Relaxed structures: Pm-3m NiAl(110) on Amm2 BaTiO3(010)

2 cells of NiAl(110) on 1 of BaTiO3(010), with [1-10] along [100]; the film is strained by −0.5% and −1.7% in the plane and +0.5% along its normal. The learned potential PET-MAD placed the film on the substrate, for up to three pairs of terminations. DFT then relaxed up to 6 Å on each side of the interface, with the rest of the substrate held and the rest of the film rigid, and the same atoms of each slab alone.

The strained slab of Pm-3m NiAl(110) alone (12 Al and 12 Ni atoms), relaxed in r2SCAN+rVV10:
24
Lattice="3.9716 0 0 0 5.6833 0 0 0 24" pbc="T T F"
Al 2.014 1.621 6.793
Al 2.014 4.463 6.793
Ni 0.028 0.2 7.022
Ni 0.028 3.042 7.022
Ni 2.014 0.201 8.947
Al 0.029 1.621 8.931
Ni 2.014 3.042 8.947
Al 0.029 4.463 8.931
Ni 0.029 0.2 10.95
Al 2.015 1.621 10.971
Ni 0.029 3.042 10.95
Al 2.015 4.463 10.971
Ni 2.015 0.2 13.014
Al 0.029 1.621 13.007
Ni 2.015 3.042 13.014
Al 0.029 4.463 13.007
Ni 0.029 0.2 14.993
Al 2.015 1.622 15.045
Ni 0.029 3.042 14.993
Al 2.015 4.463 15.045
Ni 2.014 0.201 16.975
Ni 2.014 3.042 16.975
Al 0.028 1.623 17.132
Al 0.028 4.464 17.132
